Relaxed structures from a DFT study of interstitial S at the Frank partial of interstitial type in Si (Fd-3m)

They can include metastable forms and reference structures, such as a clean host or a free molecule. Learned potentials proposed many of the starting structures, and made any amorphous part.

The defect in the dipole's cell (SSi624), relaxed in r2SCAN:
625
Lattice="20.0514 -20.3168 -0.0005 20.2121 20.3168 -0.0013 0 0 15.3992" pbc="T T T"
Si 25.354 -12.404 0.02
Si 18.64 -9.77 0.017
Si 14.132 -9.139 0.002
Si 20.886 -9.03 0.039
Si 14.142 -6.754 0.042
Si 25.542 6.842 0.036
Si 18.798 9.02 0.038
Si 21.044 9.777 0.016
Si 14.34 12.388 0.02
Si 25.369 -10.064 0.058
Si 27.655 -9.542 0.103
Si 27.655 -7.164 0.119
Si 20.906 -6.684 0.079
Si 29.927 -6.607 0.133
Si 23.181 -6.015 0.1
Si 16.375 -5.892 0.067
Si 23.213 -3.651 0.14
Si 16.388 -3.515 0.118
Si 11.802 -2.809 0.12
Si 18.666 -2.738 0.128
Si 21.031 2.753 0.123
Si 23.301 3.55 0.109
Si 27.815 3.5 0.082
Si 16.453 3.6 0.139
Si 23.321 5.932 0.062
Si 16.496 5.976 0.099
Si 9.778 6.552 0.132
Si 18.774 6.669 0.078
Si 12.043 7.128 0.119
Si 12.042 9.507 0.103
Si 14.324 10.045 0.058
Si 29.955 -4.226 0.18
Si 25.492 -2.986 0.165
Si 18.715 -0.366 0.192
Si 20.99 0.379 0.192
Si 14.167 2.889 0.167
Si 9.757 4.157 0.176
Si 25.422 -0.585 0.286
Si 14.178 0.47 0.28
Si 11.916 -0.296 0.426
Si 27.726 -0.323 0.507
S 28.561 1.622 0.755
Si 31.418 1.336 1.444
Si 8.298 -1.333 1.472
Si 6.01 -1.132 1.595
Si 33.696 1.128 1.618
Si 19.741 -19.148 1.749
Si 35.851 -1.96 1.74
Si 33.744 -1.135 1.653
Si 5.951 1.128 1.653
Si 3.84 1.955 1.738
Si 37.805 1.975 1.732
Si 22.084 18.355 1.731
Si 19.937 19.159 1.749
Si 17.554 -16.001 1.833
Si 6.384 -4.755 1.841
Si 8.504 -3.627 1.84
Si 31.174 3.65 1.796
Si 33.294 4.782 1.825
Si 22.127 16.015 1.835
Si 24.114 -16.063 1.868
Si 19.748 -15.21 1.853
Si 26.44 -13.259 1.945
Si 13.083 -13.204 1.866
Si 19.747 -12.88 1.896
Si 15.265 -12.231 1.887
Si 21.982 -12.156 1.919
Si 15.273 -9.872 1.925
Si 10.812 -9.547 1.894
Si 17.501 -9.02 1.947
Si 10.856 -7.175 1.89
Si 33.34 -4.753 1.902
Si 35.632 -4.259 1.871
Si 6.359 4.734 1.898
Si 28.834 7.28 1.899
Si 22.192 9.043 1.946
Si 28.882 9.644 1.9
Si 24.414 9.916 1.927
Si 17.706 12.151 1.919
Si 24.425 12.269 1.887
Si 19.938 12.886 1.897
Si 13.258 13.24 1.948
Si 26.611 13.239 1.866
Si 19.935 15.217 1.854
Si 28.741 -10.456 2.033
Si 22.002 -9.824 1.961
Si 24.277 -9.207 1.987
Si 31.011 -7.528 2.046
Si 24.296 -6.849 2.024
Si 17.519 -6.658 1.989
Si 12.981 -6.022 1.972
Si 19.781 -5.886 2.008
Si 12.97 -3.589 2.036
Si 24.461 2.783 2.034
Si 19.883 3.531 2.048
Si 19.915 5.895 2.006
Si 13.11 6.197 2.048
Si 26.664 6.212 2.02
Si 22.174 6.681 1.988
Si 15.389 6.82 2.022
Si 8.694 7.484 2.042
Si 15.412 9.183 1.986
Si 17.685 9.816 1.961
Si 10.96 10.417 2.034
Si 26.578 -6.248 2.051
Si 26.611 -3.852 2.093
Si 19.816 -3.52 2.05
Si 22.105 -2.791 2.068
Si 15.232 -2.736 2.05
Si 22.132 -0.405 2.125
Si 17.574 0.42 2.124
Si 17.597 2.797 2.067
Si 10.793 3.152 2.136
Si 13.072 3.793 2.083
Si 26.642 3.828 2.085
Si 28.922 -3.338 2.194
Si 15.308 -0.342 2.177
Si 24.4 0.364 2.183
Si 10.879 0.716 2.426
Si 28.833 -0.981 2.544
Si 8.826 -0.065 3.334
Si 30.858 0.05 3.298
Si 5.032 -1.919 3.543
Si 32.537 -1.603 3.572
Si 2.877 -1.154 3.647
Si 7.151 1.597 3.572
Si 34.661 1.934 3.556
Si 20.753 -18.345 3.679
Si 36.842 -1.148 3.664
Si 2.84 1.157 3.662
Si 36.813 1.166 3.653
Si 34.499 4.226 3.742
Si 18.928 18.353 3.68
Si 20.825 -16.004 3.773
Si 23.043 -15.268 3.796
Si 16.456 -15.232 3.762
Si 23.074 -12.957 3.841
Si 16.429 -12.909 3.808
Si 18.641 -12.103 3.826
Si 11.955 -10.226 3.815
Si 9.708 -6.524 3.806
Si 5.18 -4.207 3.757
Si 9.727 -4.138 3.79
Si 32.253 -3.893 3.821
Si 7.444 3.88 3.82
Si 29.964 4.17 3.755
Si 29.986 6.566 3.792
Si 32.121 7.725 3.791
Si 27.734 10.287 3.827
Si 21.049 12.117 3.827
Si 27.781 12.644 3.801
Si 23.258 12.935 3.81
Si 16.617 12.952 3.843
Si 16.647 15.265 3.8
Si 23.222 15.254 3.767
Si 18.86 16.011 3.775
Si 25.354 -12.405 3.871
Si 25.369 -10.065 3.91
Si 18.646 -9.763 3.868
Si 14.116 -9.163 3.853
Si 20.895 -9.017 3.889
Si 14.135 -6.771 3.892
Si 20.92 -6.666 3.929
Si 16.369 -5.9 3.917
Si 27.885 2.851 3.909
Si 23.321 5.931 3.92
Si 16.496 5.976 3.95
Si 18.774 6.669 3.929
Si 25.525 6.884 3.94
Si 18.798 9.02 3.889
Si 25.558 9.254 3.879
Si 21.044 9.777 3.869
Si 14.325 10.045 3.911
Si 14.34 12.387 3.874
Si 27.655 -9.543 3.956
Si 27.656 -7.166 3.975
Si 29.934 -6.633 4.007
Si 23.199 -5.983 3.95
Si 23.243 -3.606 3.99
Si 16.384 -3.52 3.968
Si 25.53 -2.904 4.016
Si 11.802 -2.808 3.971
Si 18.663 -2.741 3.979
Si 18.714 -0.368 4.042
Si 20.988 0.378 4.042
Si 21.036 2.753 3.977
Si 14.168 2.889 4.017
Si 23.311 3.542 3.965
Si 16.453 3.6 3.99
Si 9.757 4.157 4.027
Si 9.778 6.552 3.983
Si 12.044 7.128 3.971
Si 12.043 9.506 3.956
Si 29.961 -4.264 4.079
Si 25.524 -0.478 4.127
Si 14.178 0.469 4.13
Si 11.916 -0.296 4.276
Si 27.784 0.276 4.258
Si 8.299 -1.332 5.322
Si 31.37 1.331 5.302
Si 6.011 -1.13 5.444
Si 33.662 1.141 5.446
Si 33.732 -1.122 5.503
Si 5.95 1.13 5.502
Si 19.746 -19.146 5.604
Si 35.842 -1.951 5.589
Si 3.839 1.956 5.588
Si 37.812 1.978 5.587
Si 22.083 18.357 5.581
Si 19.936 19.161 5.601
Si 24.115 -16.063 5.718
Si 17.553 -15.997 5.682
Si 19.748 -15.206 5.701
Si 13.075 -13.212 5.712
Si 19.751 -12.876 5.746
Si 15.259 -12.235 5.734
Si 10.809 -9.568 5.739
Si 10.856 -7.189 5.737
Si 6.382 -4.75 5.694
Si 35.628 -4.252 5.72
Si 8.503 -3.625 5.691
Si 31.176 3.637 5.663
Si 6.359 4.734 5.748
Si 33.296 4.775 5.678
Si 28.839 7.221 5.729
Si 28.886 9.602 5.737
Si 24.42 12.282 5.749
Si 19.937 12.887 5.747
Si 26.608 13.245 5.721
Si 19.935 15.218 5.704
Si 22.125 16.019 5.685
Si 26.441 -13.259 5.795
Si 21.986 -12.15 5.769
Si 15.271 -9.876 5.774
Si 22.008 -9.815 5.811
Si 24.284 -9.192 5.836
Si 17.5 -9.022 5.796
Si 17.519 -6.66 5.838
Si 12.979 -6.03 5.82
Si 33.335 -4.743 5.75
Si 26.715 6.064 5.815
Si 22.171 6.677 5.842
Si 22.189 9.042 5.799
Si 15.412 9.182 5.837
Si 17.685 9.815 5.811
Si 24.404 9.934 5.796
Si 17.706 12.15 5.77
Si 13.256 13.246 5.798
Si 28.742 -10.457 5.884
Si 31.013 -7.537 5.912
Si 24.308 -6.828 5.872
Si 26.59 -6.215 5.897
Si 19.781 -5.886 5.857
Si 26.627 -3.806 5.933
Si 12.969 -3.594 5.885
Si 19.815 -3.522 5.899
Si 22.104 -2.792 5.917
Si 15.23 -2.739 5.9
Si 17.597 2.795 5.917
Si 24.474 2.751 5.89
Si 19.884 3.529 5.899
Si 26.734 3.614 5.854
Si 13.072 3.791 5.932
Si 19.913 5.894 5.859
Si 13.111 6.195 5.898
Si 15.389 6.819 5.872
Si 8.694 7.484 5.893
Si 10.962 10.41 5.892
Si 28.906 -3.172 5.99
Si 22.13 -0.414 5.973
Si 15.307 -0.344 6.027
Si 17.574 0.419 5.974
Si 24.397 0.351 6.022
Si 10.792 3.151 5.986
Si 28.816 -0.721 6.275
Si 10.879 0.716 6.276
Si 8.826 -0.064 7.184
Si 30.863 0.075 7.184
Si 5.033 -1.914 7.392
Si 32.534 -1.592 7.425
Si 7.151 1.597 7.422
Si 34.637 1.933 7.397
Si 20.755 -18.342 7.532
Si 2.878 -1.152 7.496
Si 36.836 -1.145 7.514
Si 2.841 1.159 7.514
Si 36.795 1.168 7.495
Si 18.924 18.356 7.53
Si 20.826 -16.001 7.622
Si 23.043 -15.265 7.645
Si 16.457 -15.232 7.612
Si 5.176 -4.2 7.607
Si 9.728 -4.144 7.637
Si 29.963 4.165 7.618
Si 34.5 4.225 7.595
Si 29.985 6.559 7.644
Si 32.12 7.721 7.64
Si 27.783 12.625 7.643
Si 16.646 15.268 7.648
Si 23.217 15.265 7.619
Si 18.858 16.013 7.624
Si 23.077 -12.953 7.69
Si 16.426 -12.91 7.655
Si 25.357 -12.399 7.72
Si 18.639 -12.103 7.674
Si 11.954 -10.231 7.664
Si 18.647 -9.762 7.717
Si 14.115 -9.165 7.701
Si 20.896 -9.015 7.738
Si 14.134 -6.773 7.741
Si 9.707 -6.533 7.651
Si 32.25 -3.88 7.669
Si 7.444 3.879 7.669
Si 25.563 6.797 7.741
Si 18.795 9.019 7.74
Si 25.577 9.195 7.702
Si 21.04 9.777 7.718
Si 27.739 10.261 7.663
Si 21.046 12.118 7.677
Si 14.341 12.39 7.723
Si 16.617 12.954 7.692
Si 23.249 12.95 7.662
Si 25.373 -10.057 7.758
Si 27.659 -9.532 7.803
Si 27.657 -7.15 7.819
Si 20.923 -6.664 7.778
Si 29.922 -6.574 7.835
Si 23.203 -5.977 7.799
Si 16.369 -5.901 7.766
Si 23.247 -3.601 7.839
Si 16.385 -3.521 7.817
Si 11.801 -2.811 7.819
Si 18.663 -2.742 7.828
Si 21.04 2.748 7.825
Si 27.892 2.83 7.803
Si 23.319 3.531 7.811
Si 16.452 3.599 7.839
Si 23.33 5.915 7.764
Si 16.495 5.974 7.8
Si 9.778 6.55 7.832
Si 18.771 6.668 7.779
Si 12.045 7.122 7.821
Si 12.045 9.498 7.807
Si 14.325 10.047 7.76
Si 29.939 -4.172 7.882
Si 25.534 -2.893 7.867
Si 18.715 -0.37 7.891
Si 20.991 0.374 7.891
Si 14.166 2.887 7.867
Si 9.757 4.156 7.876
Si 25.523 -0.467 7.977
Si 14.177 0.468 7.979
Si 11.916 -0.298 8.125
Si 27.782 0.301 8.128
Si 8.299 -1.333 9.17
Si 31.38 1.349 9.177
Si 6.012 -1.13 9.295
Si 33.668 1.145 9.307
Si 19.735 -19.144 9.449
Si 35.837 -1.948 9.44
Si 33.725 -1.119 9.36
Si 5.953 1.13 9.353
Si 3.843 1.957 9.438
Si 37.798 1.978 9.432
Si 22.085 18.361 9.431
Si 19.938 19.163 9.447
Si 17.553 -15.997 9.532
Si 6.383 -4.752 9.537
Si 8.504 -3.626 9.537
Si 31.184 3.651 9.523
Si 33.303 4.782 9.532
Si 22.123 16.023 9.538
Si 24.115 -16.062 9.567
Si 19.749 -15.206 9.552
Si 26.441 -13.258 9.643
Si 13.078 -13.207 9.562
Si 19.751 -12.876 9.595
Si 15.261 -12.233 9.584
Si 21.986 -12.149 9.617
Si 15.272 -9.875 9.622
Si 10.809 -9.568 9.587
Si 17.5 -9.021 9.644
Si 10.856 -7.189 9.585
Si 33.334 -4.739 9.597
Si 35.626 -4.25 9.568
Si 6.36 4.736 9.597
Si 28.839 7.221 9.581
Si 22.191 9.038 9.643
Si 28.885 9.602 9.585
Si 24.41 9.918 9.611
Si 17.706 12.152 9.62
Si 24.423 12.271 9.579
Si 19.936 12.888 9.597
Si 26.609 13.242 9.559
Si 13.255 13.25 9.645
Si 19.934 15.219 9.554
Si 28.742 -10.454 9.73
Si 22.009 -9.815 9.659
Si 24.285 -9.191 9.685
Si 31.008 -7.522 9.734
Si 24.309 -6.827 9.72
Si 17.519 -6.659 9.687
Si 26.59 -6.213 9.747
Si 12.978 -6.03 9.668
Si 19.782 -5.886 9.706
Si 12.969 -3.594 9.734
Si 19.816 -3.523 9.749
Si 15.23 -2.739 9.749
Si 24.471 2.746 9.746
Si 19.883 3.527 9.744
Si 26.731 3.608 9.728
Si 19.915 5.892 9.705
Si 26.718 6.057 9.671
Si 13.111 6.194 9.749
Si 22.175 6.673 9.683
Si 15.389 6.819 9.721
Si 8.694 7.486 9.741
Si 15.412 9.182 9.685
Si 17.684 9.816 9.661
Si 10.959 10.42 9.728
Si 26.628 -3.805 9.781
Si 28.907 -3.164 9.842
Si 22.104 -2.793 9.768
Si 22.13 -0.416 9.824
Si 17.574 0.418 9.823
Si 17.597 2.794 9.765
Si 10.792 3.151 9.835
Si 13.072 3.79 9.783
Si 15.307 -0.345 9.876
Si 24.396 0.347 9.876
Si 28.814 -0.715 10.142
Si 10.879 0.715 10.125
Si 8.826 -0.066 11.034
Si 30.858 0.09 11.053
Si 5.033 -1.919 11.241
Si 32.525 -1.589 11.282
Si 2.878 -1.153 11.346
Si 36.794 1.169 11.348
Si 7.153 1.597 11.273
Si 34.636 1.935 11.26
Si 20.754 -18.344 11.377
Si 36.845 -1.145 11.358
Si 2.841 1.158 11.361
Si 18.93 18.355 11.375
Si 20.826 -16.003 11.472
Si 23.043 -15.267 11.495
Si 16.46 -15.231 11.464
Si 23.074 -12.955 11.539
Si 16.429 -12.909 11.504
Si 18.641 -12.103 11.523
Si 11.956 -10.224 11.513
Si 14.117 -9.162 11.55
Si 9.707 -6.526 11.497
Si 5.18 -4.207 11.454
Si 9.727 -4.139 11.485
Si 32.254 -3.883 11.519
Si 7.444 3.88 11.519
Si 29.97 4.179 11.473
Si 34.502 4.229 11.452
Si 29.989 6.573 11.497
Si 32.125 7.728 11.49
Si 25.566 9.228 11.535
Si 27.734 10.281 11.501
Si 21.049 12.117 11.524
Si 27.781 12.639 11.486
Si 23.258 12.935 11.503
Si 16.616 12.955 11.541
Si 16.643 15.269 11.497
Si 23.222 15.255 11.464
Si 18.857 16.013 11.474
Si 25.354 -12.403 11.568
Si 25.37 -10.062 11.606
Si 18.647 -9.763 11.566
Si 20.896 -9.017 11.587
Si 14.135 -6.77 11.59
Si 20.921 -6.666 11.627
Si 23.201 -5.982 11.649
Si 16.369 -5.901 11.615
Si 23.325 5.921 11.612
Si 16.496 5.975 11.649
Si 18.773 6.668 11.626
Si 25.54 6.848 11.561
Si 18.798 9.019 11.587
Si 21.043 9.777 11.564
Si 14.324 10.046 11.607
Si 14.34 12.388 11.568
Si 27.656 -9.539 11.651
Si 27.654 -7.161 11.665
Si 29.925 -6.605 11.668
Si 29.951 -4.225 11.7
Si 23.246 -3.606 11.69
Si 16.384 -3.521 11.667
Si 25.534 -2.905 11.718
Si 11.802 -2.809 11.668
Si 18.662 -2.742 11.677
Si 18.713 -0.37 11.741
Si 20.989 0.374 11.741
Si 21.033 2.748 11.673
Si 27.907 2.826 11.667
Si 14.167 2.888 11.716
Si 23.309 3.533 11.659
Si 16.452 3.599 11.687
Si 9.757 4.158 11.726
Si 9.778 6.552 11.681
Si 12.043 7.129 11.669
Si 12.042 9.508 11.651
Si 25.524 -0.481 11.828
Si 14.178 0.468 11.829
Si 11.916 -0.296 11.975
Si 27.78 0.273 12.014
Si 8.298 -1.334 13.021
Si 6.011 -1.132 13.144
Si 31.363 1.351 13.063
Si 33.744 -1.124 13.202
Si 5.951 1.128 13.202
Si 33.654 1.141 13.163
Si 19.743 -19.147 13.297
Si 35.852 -1.951 13.282
Si 3.84 1.956 13.287
Si 37.808 1.976 13.28
Si 22.085 18.355 13.28
Si 19.937 19.159 13.298
Si 24.114 -16.063 13.418
Si 17.555 -16 13.382
Si 19.749 -15.208 13.401
Si 13.083 -13.2 13.412
Si 19.748 -12.879 13.445
Si 15.266 -12.23 13.433
Si 10.811 -9.551 13.434
Si 10.855 -7.177 13.432
Si 6.384 -4.755 13.389
Si 33.335 -4.75 13.445
Si 35.626 -4.251 13.418
Si 8.504 -3.628 13.388
Si 31.173 3.672 13.388
Si 6.359 4.735 13.447
Si 33.303 4.786 13.387
Si 28.841 7.268 13.42
Si 28.88 9.636 13.425
Si 24.425 12.27 13.432
Si 19.938 12.886 13.445
Si 26.611 13.239 13.411
Si 19.935 15.217 13.402
Si 22.127 16.015 13.384
Si 26.44 -13.259 13.493
Si 21.983 -12.154 13.467
Si 15.273 -9.872 13.472
Si 22.004 -9.821 13.509
Si 24.28 -9.201 13.534
Si 17.501 -9.021 13.494
Si 17.518 -6.659 13.536
Si 12.981 -6.024 13.518
Si 26.665 3.734 13.475
Si 26.691 6.149 13.484
Si 22.173 6.68 13.532
Si 22.192 9.043 13.492
Si 15.412 9.183 13.534
Si 17.685 9.816 13.509
Si 24.413 9.917 13.466
Si 17.706 12.151 13.467
Si 13.256 13.242 13.491
Si 28.741 -10.455 13.58
Si 31.008 -7.523 13.587
Si 24.301 -6.842 13.569
Si 26.584 -6.236 13.594
Si 19.78 -5.888 13.555
Si 26.629 -3.835 13.624
Si 12.97 -3.59 13.583
Si 19.814 -3.523 13.598
Si 22.102 -2.798 13.617
Si 15.232 -2.736 13.599
Si 17.595 2.796 13.615
Si 24.457 2.756 13.597
Si 19.881 3.531 13.594
Si 13.072 3.793 13.632
Si 19.914 5.895 13.554
Si 13.11 6.197 13.597
Si 15.389 6.82 13.57
Si 8.694 7.484 13.591
Si 10.959 10.421 13.58
Si 28.933 -3.265 13.653
Si 22.128 -0.415 13.675
Si 15.308 -0.343 13.726
Si 24.398 0.341 13.719
Si 17.574 0.42 13.673
Si 10.792 3.152 13.685
Si 28.866 -0.882 13.957
Si 10.879 0.716 13.975
Si 8.825 -0.066 14.884
Si 30.878 0.018 14.901
Si 5.033 -1.92 15.091
Si 32.556 -1.624 15.116
Si 7.151 1.596 15.121
Si 34.648 1.929 15.105
Si 20.754 -18.345 15.228
Si 2.877 -1.155 15.196
Si 36.841 -1.149 15.212
Si 2.841 1.156 15.211
Si 36.803 1.166 15.193
Si 18.928 18.354 15.227
Si 20.825 -16.004 15.322
Si 23.043 -15.268 15.345
Si 16.459 -15.235 15.313
Si 5.18 -4.207 15.305
Si 9.728 -4.14 15.337
Si 34.505 4.221 15.299
Si 30.019 4.418 15.314
Si 32.168 7.801 15.343
Si 27.782 12.635 15.343
Si 16.646 15.265 15.345
Si 23.223 15.254 15.315
Si 18.859 16.011 15.323
Si 23.073 -12.956 15.39
Si 16.425 -12.913 15.356
Si 18.636 -12.109 15.374
Si 11.973 -10.174 15.365
Si 9.708 -6.528 15.351
Si 32.261 -3.906 15.371
Si 7.444 3.879 15.369
Si 30.032 6.738 15.351
Si 25.569 9.224 15.396
Si 27.739 10.275 15.362
Si 21.049 12.117 15.374
Si 23.258 12.935 15.356
Si 16.617 12.952 15.39
